Relaxed point defects in SiC (P63mc)

Each is one defect in a periodic cell, named by the atoms that it adds and removes. Nearby atoms may have rearranged, and its site needn't be the most stable one. Unless it was free, the lattice is the bulk crystal's, which may come from another functional.

O in place of one Si atom (C54OSi53, charge +2), loosely relaxed in r2SCAN:
108
Lattice="9.2355 0 0 4.6177 7.9982 0 0 0 15.1058" pbc="T T T"
C 9.257 1.664 0.503
C 3.083 1.774 0.629
C 6.15 1.772 0.632
C 4.609 4.43 0.638
C 7.699 4.414 0.625
C 10.745 4.404 0.631
C 9.221 7.073 0.645
C 6.3 7.028 0.677
C 12.055 6.957 0.744
Si 9.234 1.708 2.484
Si 3.082 1.769 2.521
Si 6.151 1.768 2.523
Si 4.615 4.426 2.529
Si 7.688 4.414 2.513
Si 10.773 4.407 2.514
Si 9.229 7.103 2.527
Si 6.137 7.105 2.563
Si 12.321 7.099 2.578
C 1.543 0.877 3.134
C 4.619 0.878 3.143
C 7.693 0.874 3.137
C 3.079 3.544 3.143
C 6.154 3.543 3.144
C 9.23 3.508 3.095
C 7.693 6.198 3.126
C 10.751 6.186 3.139
C 4.615 6.206 3.15
Si 1.542 0.89 5.039
Si 4.624 0.891 5.039
Si 7.706 0.891 5.041
Si 9.24 3.531 5.021
Si 3.087 3.553 5.039
Si 6.161 3.554 5.039
Si 7.693 6.223 5.042
Si 4.624 6.219 5.051
Si 10.792 6.223 5.054
C 3.085 0.003 5.649
C 1.549 2.667 5.649
C 9.238 5.325 5.628
C 0.008 0.002 5.655
C 6.168 0.004 5.652
C 4.627 2.669 5.655
C 7.702 2.667 5.654
C 3.089 5.334 5.66
C 6.163 5.333 5.659
Si 3.085 0.011 7.549
Si 1.546 2.674 7.549
Si 0.008 0.01 7.555
Si 6.167 0.012 7.552
Si 4.625 2.673 7.55
Si 7.703 2.675 7.553
Si 3.088 5.34 7.559
Si 6.164 5.339 7.558
Si 9.245 5.341 7.558
C 1.545 0.897 8.179
C 4.624 0.896 8.173
C 7.704 0.896 8.183
C 3.084 3.562 8.175
C 6.162 3.562 8.178
C 9.243 3.561 8.179
C 4.623 6.233 8.188
C 7.698 6.235 8.182
C 10.786 6.234 8.185
Si 1.546 0.905 10.065
Si 4.622 0.901 10.057
Si 7.701 0.906 10.071
Si 3.084 3.566 10.059
Si 6.158 3.567 10.061
Si 9.239 3.577 10.066
Si 4.624 6.236 10.078
Si 7.699 6.237 10.075
Si 10.783 6.24 10.079
C 3.083 1.788 10.684
C 6.155 1.787 10.688
C 9.24 1.787 10.699
C 4.617 4.455 10.692
C 7.693 4.458 10.693
C 10.782 4.459 10.692
C 6.147 7.136 10.722
C 9.238 7.125 10.699
C 12.334 7.135 10.733
Si 3.088 1.794 12.557
Si 6.148 1.791 12.56
Si 9.239 1.848 12.574
Si 4.614 4.452 12.566
Si 7.691 4.463 12.567
Si 10.777 4.466 12.567
Si 6.176 7.13 12.616
Si 9.236 7.115 12.575
Si 12.306 7.132 12.638
C 3.088 0.018 13.21
C 6.145 0.014 13.221
C 1.555 2.689 13.185
C 4.615 2.676 13.205
C 7.676 2.684 13.185
C 6.143 5.344 13.204
C 9.231 5.338 13.205
C 12.315 5.345 13.219
C 9.252 0.089 13.308
O 9.307 0.26 14.943
Si 7.663 2.634 15.05
Si 3.107 0.029 15.077
Si 6.107 0.024 15.088
Si 1.565 2.638 15.053
Si 4.615 2.659 15.089
Si 3.072 5.265 15.087
Si 6.124 5.284 15.068
Si 9.226 5.309 15.087

O in place of one Si atom (C54OSi53), loosely relaxed in r2SCAN:
108
Lattice="9.2355 0 0 4.6177 7.9982 0 0 0 15.1058" pbc="T T T"
Si 4.607 2.674 0.002
Si 7.667 2.695 0.003
Si 10.782 2.695 -0.001
Si 9.226 5.343 0.004
C 3.074 1.783 0.642
C 6.143 1.784 0.642
C 9.227 1.82 0.601
C 4.609 4.458 0.624
C 7.682 4.474 0.637
C 10.772 4.472 0.637
C 6.131 7.144 0.593
C 9.226 7.124 0.625
C 12.321 7.143 0.593
Si 3.076 1.783 2.52
Si 6.15 1.783 2.52
Si 9.229 1.792 2.507
Si 4.613 4.451 2.512
Si 7.689 4.458 2.518
Si 10.771 4.458 2.517
Si 6.142 7.128 2.498
Si 9.231 7.122 2.513
Si 12.317 7.129 2.498
C 1.532 0.902 3.139
C 7.697 0.902 3.141
C 3.076 3.564 3.144
C 6.154 3.563 3.145
C 9.233 3.567 3.141
C 4.614 6.232 3.133
C 7.689 6.238 3.136
C 10.777 6.238 3.137
C 4.616 0.896 3.152
Si 1.537 0.89 5.03
Si 4.618 0.888 5.035
Si 7.698 0.89 5.032
Si 3.078 3.555 5.031
Si 6.157 3.555 5.032
Si 9.235 3.552 5.03
Si 4.618 6.223 5.025
Si 7.694 6.223 5.029
Si 10.777 6.223 5.03
C 0.003 0.001 5.657
C 3.079 0.002 5.659
C 6.162 0.002 5.661
C 1.541 2.668 5.664
C 4.621 2.668 5.659
C 7.701 2.668 5.665
C 3.083 5.334 5.653
C 6.159 5.334 5.653
C 9.238 5.326 5.66
Si 3.078 5.318 7.545
Si 6.157 5.318 7.546
Si 1.539 2.649 7.561
Si 7.696 2.648 7.562
Si 4.617 2.655 7.55
Si 9.235 5.302 7.562
Si 4.617 7.984 7.55
Si 7.698 7.981 7.551
Si 10.773 7.982 7.552
C 1.534 0.871 8.189
C 4.615 0.872 8.179
C 7.697 0.87 8.19
C 3.076 3.54 8.183
C 6.154 3.54 8.184
C 9.233 3.506 8.232
C 4.615 6.204 8.175
C 7.697 6.197 8.176
C 10.768 6.196 8.176
Si 1.561 0.834 10.075
Si 7.663 0.833 10.076
Si 4.612 0.863 10.064
Si 3.073 3.531 10.072
Si 6.15 3.532 10.073
Si 4.612 6.192 10.06
Si 7.704 6.182 10.059
Si 10.754 6.181 10.059
Si 9.229 3.493 10.154
C 3.076 1.752 10.691
C 6.143 1.752 10.691
C 4.609 4.42 10.697
C 7.687 4.412 10.708
C 10.766 4.41 10.707
C 6.167 7.061 10.672
C 9.227 7.082 10.689
C 12.286 7.06 10.67
C 9.229 1.627 10.785
O 9.226 1.459 12.33
Si 6.168 7.119 12.545
Si 12.279 7.121 12.543
Si 3.071 1.767 12.575
Si 6.143 1.765 12.575
Si 4.608 4.452 12.587
Si 7.681 4.456 12.589
Si 10.77 4.453 12.59
Si 9.225 7.102 12.58
C 9.216 0.065 13.04
C 4.607 2.677 13.217
C 9.224 5.332 13.215
C 6.128 5.368 13.205
C 12.317 5.366 13.206
C 7.69 7.997 13.2
C 10.753 7.997 13.2
C 1.726 2.766 13.274
C 7.477 2.772 13.278
Si 9.222 0.075 15.031
Si 3.068 0.015 15.096
Si 6.144 0.014 15.097
Si 6.14 5.355 15.097
Si 12.309 5.354 15.096

O in place of one Si atom (C54OSi53, charge -2), loosely relaxed in r2SCAN:
108
Lattice="9.2355 0 0 4.6177 7.9982 0 0 0 15.1058" pbc="T T T"
Si 3.067 0.006 0.007
Si 9.218 0.04 0.002
Si 7.724 2.627 0.002
Si 4.617 2.659 0
Si 6.165 5.334 0.015
Si 9.236 5.315 0.006
Si 12.309 5.332 0
Si 10.771 7.994 0.007
C 9.236 1.776 0.403
C 3.074 1.789 0.616
C 6.146 1.773 0.62
C 4.623 4.445 0.624
C 7.703 4.424 0.625
C 10.783 4.431 0.616
C 6.146 7.123 0.625
C 9.226 7.102 0.625
C 12.306 7.101 0.62
Si 6.161 1.736 2.518
Si 3.073 1.816 2.503
Si 7.737 4.354 2.51
Si 10.805 4.417 2.503
Si 4.649 4.462 2.515
Si 9.222 7.101 2.52
Si 12.279 7.135 2.518
Si 6.104 7.189 2.51
C 4.563 0.886 3.136
O 9.491 1.925 3.086
C 6.168 3.536 3.14
C 3.124 3.581 3.144
C 4.607 6.243 3.139
C 7.682 6.211 3.144
C 10.746 6.174 3.137
C 7.478 0.766 3.206
C 1.541 1.044 3.206
C 9.366 3.477 3.206
Si 4.621 0.882 5.021
Si 7.681 0.883 4.979
Si 6.175 3.549 5.021
Si 3.098 3.567 5.029
Si 4.621 6.242 5.021
Si 7.696 6.222 5.027
Si 10.77 6.228 5.021
Si 1.552 0.916 5.069
Si 9.263 3.554 5.069
C 3.086 0.001 5.674
C 9.241 0.02 5.658
C 1.571 2.687 5.7
C 4.633 2.669 5.659
C 7.713 2.664 5.659
C 3.088 5.347 5.659
C 6.159 5.335 5.655
C 9.238 5.341 5.673
C 10.765 7.994 5.691
Si 9.235 0.008 7.544
Si 4.626 2.667 7.549
Si 7.702 2.663 7.544
Si 3.083 5.34 7.549
Si 6.16 5.335 7.544
Si 3.083 0.002 7.556
Si 1.552 2.674 7.571
Si 9.238 5.337 7.555
Si 10.769 7.995 7.554
C 1.539 0.89 8.192
C 4.615 0.891 8.192
C 7.694 0.888 8.188
C 3.09 3.562 8.192
C 6.161 3.556 8.183
C 9.237 3.554 8.192
C 4.621 6.224 8.183
C 7.696 6.221 8.187
C 10.775 6.218 8.192
Si 1.533 0.889 10.081
Si 4.615 0.887 10.071
Si 7.697 0.888 10.076
Si 9.234 3.548 10.081
Si 3.081 3.555 10.077
Si 6.159 3.552 10.072
Si 4.617 6.222 10.072
Si 7.696 6.219 10.071
Si 10.772 6.218 10.071
C 3.079 1.772 10.691
C 6.149 1.771 10.691
C 9.23 1.772 10.711
C 4.619 4.442 10.7
C 7.693 4.445 10.694
C 10.771 4.444 10.691
C 6.158 7.103 10.694
C 9.231 7.105 10.698
C 12.306 7.103 10.691
Si 3.073 1.781 12.584
Si 6.149 1.778 12.585
Si 9.227 1.77 12.643
Si 4.616 4.44 12.595
Si 7.685 4.431 12.589
Si 10.777 4.433 12.584
Si 6.143 7.101 12.589
Si 9.229 7.103 12.594
Si 12.313 7.099 12.585
C 1.556 2.672 13.179
C 4.608 2.661 13.203
C 7.658 2.671 13.184
C 3.072 5.322 13.204
C 6.154 5.327 13.216
C 9.229 5.319 13.206
C 4.607 7.956 13.184
C 7.684 7.993 13.207
C 10.766 7.989 13.205
Si 10.733 2.639 15.094

O in place of one Si atom (C54OSi53, charge -1, atomic moments summing to 0.6 μB), loosely relaxed in r2SCAN:
108
Lattice="9.2355 0 0 4.6177 7.9982 0 0 0 15.1058" pbc="T T T"
Si 10.751 7.976 0.006
C 9.193 1.744 0.612
C 3.031 1.763 0.597
C 6.118 1.75 0.649
C 4.599 4.425 0.624
C 7.679 4.431 0.645
C 10.746 4.398 0.596
C 6.144 7.09 0.646
C 9.211 7.087 0.63
C 12.278 7.079 0.649
Si 3.055 1.767 2.496
Si 6.141 1.762 2.517
Si 9.222 1.764 2.5
Si 4.61 4.433 2.508
Si 7.688 4.435 2.516
Si 10.76 4.419 2.495
Si 6.151 7.096 2.516
Si 9.221 7.095 2.513
Si 12.298 7.094 2.517
C 1.528 0.88 3.145
C 4.602 0.879 3.144
C 7.688 0.879 3.147
C 3.072 3.545 3.136
C 6.151 3.546 3.149
C 9.228 3.541 3.145
C 4.612 6.212 3.149
C 10.764 6.204 3.143
C 7.69 6.212 3.158
Si 1.546 0.889 5.031
Si 4.623 0.889 5.032
Si 7.707 0.89 5.031
Si 3.084 3.553 5.026
Si 6.164 3.555 5.034
Si 9.243 3.554 5.031
Si 4.625 6.22 5.034
Si 7.703 6.221 5.036
Si 10.781 6.218 5.032
C 0.011 0.004 5.667
C 3.09 0.003 5.664
C 6.175 0.007 5.665
C 1.551 2.669 5.66
C 4.628 2.67 5.658
C 7.708 2.668 5.667
C 3.09 5.334 5.658
C 6.168 5.335 5.665
C 9.247 5.336 5.662
Si 0.023 0.008 7.568
Si 3.103 0.004 7.557
Si 6.194 0.016 7.57
Si 1.559 2.673 7.555
Si 4.637 2.671 7.554
Si 7.719 2.676 7.567
Si 3.097 5.339 7.554
Si 6.173 5.337 7.561
Si 9.255 5.345 7.555
C 1.562 0.894 8.186
C 4.645 0.892 8.182
C 7.742 0.91 8.235
C 3.096 3.559 8.18
C 6.173 3.557 8.19
C 9.257 3.566 8.182
C 4.633 6.225 8.19
C 7.713 6.225 8.188
C 10.796 6.234 8.181
Si 1.596 0.881 10.078
Si 4.658 0.887 10.072
Si 3.099 3.559 10.072
Si 6.175 3.554 10.087
Si 9.264 3.599 10.071
Si 4.632 6.226 10.088
Si 7.709 6.221 10.083
Si 10.801 6.246 10.072
Si 7.757 0.917 10.172
C 3.124 1.769 10.674
C 6.179 1.778 10.716
C 4.629 4.442 10.701
C 7.709 4.443 10.699
C 10.798 4.475 10.673
C 6.171 7.107 10.7
C 9.249 7.109 10.695
C 12.332 7.117 10.716
C 9.365 1.848 10.758
O 9.528 1.985 12.278
Si 3.067 1.739 12.554
Si 6.141 1.762 12.613
Si 4.606 4.43 12.6
Si 7.678 4.407 12.599
Si 10.75 4.442 12.554
Si 6.123 7.097 12.601
Si 9.22 7.091 12.592
Si 12.306 7.094 12.614
C 10.723 2.628 13.028
C 4.56 2.643 13.209
C 6.149 5.316 13.203
C 9.213 5.309 13.202
C 12.274 5.284 13.207
C 7.675 7.972 13.202
C 10.746 7.971 13.22
C 7.466 2.755 13.303
C 4.592 7.745 13.301
Si 10.693 2.61 15.016
Si 4.586 2.643 15.094
Si 7.646 2.646 15.096
Si 6.141 5.315 15.093
Si 9.209 5.306 15.095
Si 12.286 5.305 15.092
Si 7.668 7.974 15.095
Si 13.82 7.951 15.091

O in place of one Si atom (C54OSi53, charge +1, atomic moments summing to 0.5 μB), loosely relaxed in r2SCAN:
108
Lattice="9.2355 0 0 4.6177 7.9982 0 0 0 15.1058" pbc="T T T"
C 9.242 1.688 0.477
C 3.081 1.772 0.623
C 6.149 1.772 0.623
C 4.613 4.431 0.631
C 7.708 4.404 0.623
C 10.756 4.403 0.624
C 9.231 7.08 0.641
C 6.365 6.984 0.703
C 12.094 6.984 0.712
Si 9.236 1.695 2.465
Si 3.083 1.764 2.514
Si 6.155 1.763 2.515
Si 4.618 4.426 2.523
Si 7.699 4.41 2.513
Si 10.772 4.411 2.511
Si 9.237 7.09 2.528
Si 6.157 7.088 2.556
Si 12.31 7.087 2.554
C 1.547 0.868 3.13
C 4.621 0.874 3.138
C 7.695 0.867 3.133
C 3.081 3.541 3.141
C 6.159 3.54 3.141
C 9.238 3.497 3.096
C 4.619 6.206 3.148
C 7.71 6.187 3.147
C 10.765 6.186 3.153
Si 1.543 0.883 5.033
Si 4.624 0.885 5.032
Si 7.703 0.884 5.034
Si 9.241 3.531 5.018
Si 3.085 3.551 5.035
Si 6.162 3.551 5.035
Si 4.623 6.216 5.045
Si 7.702 6.21 5.044
Si 10.779 6.21 5.046
C 0.009 0 5.657
C 1.549 2.662 5.65
C 4.627 2.665 5.654
C 7.704 2.662 5.653
C 3.088 5.331 5.661
C 6.164 5.331 5.662
C 9.243 5.318 5.654
C 7.705 7.995 5.651
C 10.784 7.995 5.653
Si 3.083 0.009 7.55
Si 1.545 2.673 7.549
Si 4.624 2.673 7.549
Si 0.006 0.008 7.555
Si 6.165 0.009 7.551
Si 7.703 2.673 7.551
Si 3.087 5.341 7.557
Si 6.16 5.341 7.558
Si 9.241 5.337 7.56
C 1.542 0.895 8.184
C 4.622 0.894 8.175
C 7.701 0.895 8.186
C 3.082 3.562 8.177
C 6.161 3.562 8.177
C 9.24 3.56 8.182
C 4.621 6.232 8.194
C 7.695 6.233 8.189
C 10.783 6.233 8.19
Si 1.54 0.907 10.071
Si 4.618 0.902 10.059
Si 7.697 0.907 10.073
Si 3.081 3.568 10.062
Si 6.155 3.568 10.062
Si 9.236 3.578 10.065
Si 4.618 6.239 10.086
Si 7.692 6.241 10.081
Si 10.781 6.242 10.083
C 3.08 1.789 10.687
C 6.152 1.789 10.688
C 9.235 1.795 10.695
C 4.616 4.456 10.694
C 7.69 4.461 10.692
C 10.778 4.461 10.692
C 6.14 7.139 10.734
C 9.234 7.126 10.7
C 12.328 7.139 10.738
Si 3.083 1.795 12.564
Si 6.145 1.793 12.565
Si 9.233 1.855 12.567
Si 4.612 4.459 12.573
Si 7.686 4.471 12.571
Si 10.778 4.473 12.571
Si 6.161 7.143 12.637
Si 9.232 7.119 12.581
Si 12.304 7.144 12.646
C 3.084 0.02 13.215
C 6.137 0.02 13.218
C 4.611 2.68 13.202
C 7.672 2.693 13.181
C 10.787 2.695 13.18
C 9.228 5.34 13.206
C 6.142 5.351 13.211
C 12.316 5.351 13.214
C 9.234 0.12 13.316
O 9.252 0.294 14.893
Si 3.105 0.016 15.09
Si 6.123 0.013 15.094
Si 1.562 2.645 15.053
Si 7.666 2.642 15.052
Si 4.613 2.66 15.091
Si 3.074 5.287 15.091
Si 6.142 5.286 15.084
Si 9.232 5.311 15.094

O in place of one Si atom (C54OSi53, charge +2), loosely relaxed in HSE06:
108
Lattice="9.2355 0 0 4.6177 7.9982 0 0 0 15.1058" pbc="T T T"
C 9.255 1.658 0.5
C 3.082 1.775 0.625
C 6.151 1.775 0.628
C 4.611 4.432 0.634
C 7.701 4.414 0.621
C 10.746 4.406 0.627
C 9.224 7.077 0.64
C 6.308 7.02 0.681
C 12.037 6.946 0.756
Si 9.236 1.712 2.478
Si 3.082 1.769 2.52
Si 6.151 1.769 2.524
Si 4.615 4.426 2.53
Si 7.69 4.416 2.512
Si 10.772 4.41 2.513
Si 9.228 7.104 2.527
Si 6.142 7.105 2.575
Si 12.32 7.101 2.603
C 1.542 0.879 3.134
C 4.619 0.879 3.14
C 7.697 0.879 3.137
C 3.078 3.546 3.141
C 6.157 3.546 3.141
C 9.233 3.509 3.092
C 7.697 6.201 3.126
C 10.757 6.192 3.134
C 4.619 6.209 3.153
Si 1.542 0.892 5.042
Si 4.624 0.891 5.04
Si 7.705 0.894 5.047
Si 9.24 3.535 5.019
Si 3.086 3.554 5.04
Si 6.161 3.555 5.041
Si 7.696 6.221 5.045
Si 4.626 6.219 5.061
Si 10.785 6.221 5.057
C 3.086 0.004 5.648
C 1.548 2.67 5.648
C 9.243 5.326 5.633
C 0.009 0.005 5.657
C 6.169 0.005 5.652
C 4.627 2.671 5.653
C 7.704 2.671 5.654
C 3.089 5.336 5.66
C 6.167 5.335 5.661
Si 3.085 0.011 7.549
Si 1.546 2.675 7.549
Si 4.624 2.674 7.549
Si 0.007 0.01 7.557
Si 6.166 0.012 7.554
Si 7.703 2.675 7.554
Si 3.087 5.342 7.56
Si 6.163 5.342 7.56
Si 9.244 5.341 7.558
C 1.544 0.897 8.18
C 4.622 0.895 8.173
C 7.702 0.896 8.184
C 3.083 3.562 8.174
C 6.161 3.562 8.176
C 9.241 3.562 8.179
C 4.622 6.233 8.19
C 7.698 6.234 8.184
C 10.785 6.234 8.188
Si 1.544 0.904 10.065
Si 4.622 0.901 10.056
Si 7.701 0.905 10.072
Si 3.084 3.567 10.057
Si 6.158 3.566 10.058
Si 9.239 3.574 10.065
Si 4.622 6.237 10.08
Si 7.696 6.238 10.075
Si 10.786 6.241 10.081
C 3.082 1.788 10.683
C 6.155 1.787 10.686
C 9.239 1.786 10.7
C 4.617 4.455 10.69
C 7.692 4.457 10.689
C 10.781 4.459 10.689
C 6.145 7.135 10.728
C 9.237 7.124 10.695
C 12.334 7.136 10.741
Si 3.086 1.794 12.554
Si 6.149 1.793 12.557
Si 9.239 1.842 12.574
Si 4.615 4.451 12.561
Si 7.692 4.462 12.563
Si 10.775 4.465 12.564
Si 6.17 7.131 12.619
Si 9.235 7.113 12.57
Si 12.309 7.135 12.641
C 3.086 0.016 13.207
C 6.143 0.014 13.217
C 1.554 2.688 13.184
C 4.614 2.676 13.202
C 7.677 2.683 13.184
C 6.143 5.342 13.203
C 9.23 5.337 13.202
C 12.316 5.345 13.215
C 9.25 0.088 13.323
O 9.313 0.244 14.95
Si 3.114 0.034 15.07
Si 6.095 0.035 15.079
Si 1.56 2.636 15.052
Si 7.672 2.631 15.051
Si 4.614 2.659 15.086
Si 3.071 5.246 15.077
Si 6.131 5.271 15.064
Si 9.226 5.311 15.083

O in place of one Si atom (C54OSi53, charge +1, atomic moments summing to 0.5 μB), loosely relaxed in HSE06:
108
Lattice="9.2355 0 0 4.6177 7.9982 0 0 0 15.1058" pbc="T T T"
C 9.265 1.684 0.467
C 3.082 1.775 0.622
C 6.149 1.766 0.622
C 4.61 4.43 0.63
C 7.703 4.403 0.619
C 10.752 4.402 0.622
C 9.214 7.08 0.641
C 6.363 6.991 0.696
C 12.077 6.961 0.723
Si 9.231 1.693 2.457
Si 3.081 1.764 2.515
Si 6.152 1.76 2.515
Si 4.614 4.426 2.523
Si 7.69 4.407 2.512
Si 10.765 4.412 2.512
Si 9.229 7.09 2.531
Si 6.144 7.09 2.575
Si 12.29 7.078 2.554
C 1.543 0.869 3.128
C 4.616 0.873 3.138
C 7.691 0.863 3.129
C 3.077 3.541 3.139
C 6.154 3.539 3.14
C 9.231 3.496 3.093
C 4.61 6.205 3.148
C 7.697 6.188 3.142
C 10.753 6.186 3.164
Si 1.538 0.886 5.035
Si 4.621 0.886 5.033
Si 7.7 0.884 5.031
Si 9.235 3.531 5.015
Si 3.082 3.552 5.034
Si 6.158 3.55 5.035
Si 4.616 6.216 5.047
Si 7.696 6.21 5.046
Si 10.77 6.209 5.047
C 1.545 2.665 5.649
C 7.701 7.997 5.649
C 0.006 0.001 5.657
C 4.623 2.667 5.653
C 7.7 2.662 5.652
C 3.083 5.332 5.662
C 6.159 5.332 5.662
C 9.237 5.318 5.656
C 10.78 7.996 5.653
Si 3.082 0.01 7.548
Si 6.165 0.011 7.549
Si 1.544 2.675 7.548
Si 4.622 2.674 7.547
Si 9.24 0.009 7.554
Si 7.702 2.673 7.551
Si 3.085 5.342 7.557
Si 6.159 5.341 7.558
Si 9.24 5.338 7.559
C 1.541 0.896 8.182
C 4.621 0.895 8.174
C 7.7 0.895 8.187
C 3.081 3.562 8.177
C 6.159 3.562 8.178
C 9.238 3.561 8.182
C 4.619 6.233 8.195
C 7.694 6.234 8.188
C 10.783 6.234 8.191
Si 1.544 0.908 10.068
Si 4.621 0.902 10.058
Si 7.7 0.908 10.075
Si 3.082 3.57 10.06
Si 6.157 3.569 10.062
Si 9.239 3.579 10.065
Si 4.621 6.241 10.087
Si 7.695 6.242 10.079
Si 10.787 6.246 10.086
C 3.082 1.791 10.686
C 6.154 1.789 10.689
C 9.238 1.795 10.695
C 4.617 4.457 10.694
C 7.692 4.461 10.691
C 10.78 4.463 10.691
C 6.146 7.138 10.732
C 9.237 7.127 10.701
C 12.334 7.141 10.75
Si 3.086 1.8 12.562
Si 6.148 1.792 12.567
Si 9.243 1.854 12.567
Si 4.611 4.458 12.573
Si 7.689 4.469 12.569
Si 10.782 4.476 12.571
Si 6.167 7.147 12.629
Si 9.239 7.12 12.581
Si 12.317 7.148 12.665
C 3.09 0.023 13.213
C 6.14 0.019 13.224
C 4.615 2.68 13.202
C 7.676 2.69 13.179
C 10.793 2.7 13.181
C 9.229 5.341 13.204
C 12.318 5.349 13.219
C 6.142 5.351 13.208
C 9.26 0.123 13.33
O 9.366 0.308 14.881
Si 3.113 0.032 15.079
Si 6.125 0.002 15.101
Si 7.674 2.625 15.051
Si 1.561 2.656 15.057
Si 4.616 2.658 15.091
Si 3.062 5.284 15.098
Si 6.136 5.266 15.073
Si 9.229 5.311 15.092

O in place of one Si atom (C54OSi53), loosely relaxed in HSE06:
108
Lattice="9.2355 0 0 4.6177 7.9982 0 0 0 15.1058" pbc="T T T"
Si 3.064 5.306 0.001
Si 9.225 5.307 0
Si 10.759 7.995 -0.001
C 9.234 1.698 0.46
C 3.074 1.77 0.623
C 6.148 1.767 0.622
C 4.608 4.428 0.631
C 7.701 4.396 0.625
C 10.754 4.397 0.625
C 9.224 7.081 0.643
C 6.354 6.982 0.704
C 12.107 6.988 0.703
Si 9.232 1.69 2.442
Si 3.074 1.757 2.512
Si 6.153 1.756 2.511
Si 4.612 4.422 2.519
Si 7.697 4.407 2.512
Si 10.764 4.408 2.511
Si 6.164 7.071 2.537
Si 9.232 7.076 2.53
Si 12.297 7.071 2.53
C 1.538 0.858 3.128
C 4.615 0.868 3.139
C 7.694 0.858 3.126
C 3.075 3.535 3.145
C 6.155 3.534 3.144
C 9.233 3.49 3.102
C 4.615 6.2 3.149
C 7.71 6.178 3.17
C 10.758 6.179 3.172
Si 1.539 0.877 5.025
Si 4.62 0.879 5.029
Si 7.699 0.876 5.023
Si 3.08 3.546 5.034
Si 6.158 3.546 5.034
Si 9.236 3.526 5.015
Si 4.619 6.209 5.038
Si 7.704 6.2 5.049
Si 10.77 6.2 5.049
C 1.544 2.656 5.653
C 4.622 2.66 5.656
C 7.7 2.655 5.652
C 3.085 5.326 5.666
C 6.16 5.325 5.666
C 9.24 5.307 5.671
C 4.622 7.993 5.656
C 7.701 7.99 5.653
C 10.78 7.991 5.654
Si 3.077 0.003 7.548
Si 6.159 0.004 7.549
Si 4.618 2.668 7.549
Si 7.697 2.668 7.549
Si 9.236 0.004 7.553
Si 10.774 2.668 7.55
Si 3.081 5.337 7.56
Si 6.155 5.336 7.559
Si 9.236 5.332 7.563
C 1.537 0.891 8.185
C 4.615 0.89 8.177
C 7.695 0.891 8.185
C 3.076 3.556 8.182
C 6.155 3.556 8.183
C 9.233 3.556 8.184
C 4.615 6.228 8.196
C 7.69 6.229 8.193
C 10.777 6.229 8.193
Si 1.534 0.904 10.076
Si 4.613 0.898 10.064
Si 7.693 0.904 10.076
Si 3.076 3.568 10.07
Si 6.151 3.567 10.07
Si 9.231 3.579 10.068
Si 4.613 6.241 10.091
Si 7.684 6.242 10.086
Si 10.779 6.243 10.087
C 3.076 1.786 10.691
C 6.147 1.786 10.691
C 9.229 1.8 10.689
C 4.611 4.457 10.699
C 7.685 4.462 10.696
C 10.772 4.462 10.696
C 6.136 7.137 10.738
C 9.229 7.122 10.703
C 12.321 7.137 10.74
Si 3.075 1.792 12.575
Si 6.14 1.791 12.575
Si 9.227 1.852 12.563
Si 4.607 4.461 12.587
Si 7.676 4.471 12.582
Si 10.776 4.472 12.583
Si 9.225 7.119 12.592
Si 6.143 7.153 12.65
Si 12.307 7.154 12.655
C 3.077 0.017 13.218
C 6.131 0.017 13.22
C 4.605 2.678 13.207
C 7.667 2.693 13.185
C 10.779 2.694 13.185
C 9.222 5.337 13.21
C 6.136 5.355 13.215
C 12.31 5.355 13.218
C 9.223 0.134 13.305
O 9.232 0.317 14.863
Si 3.076 0.002 15.102
Si 1.545 2.644 15.065
Si 7.673 2.644 15.065
Si 4.609 2.655 15.101
Si 6.147 5.299 15.102
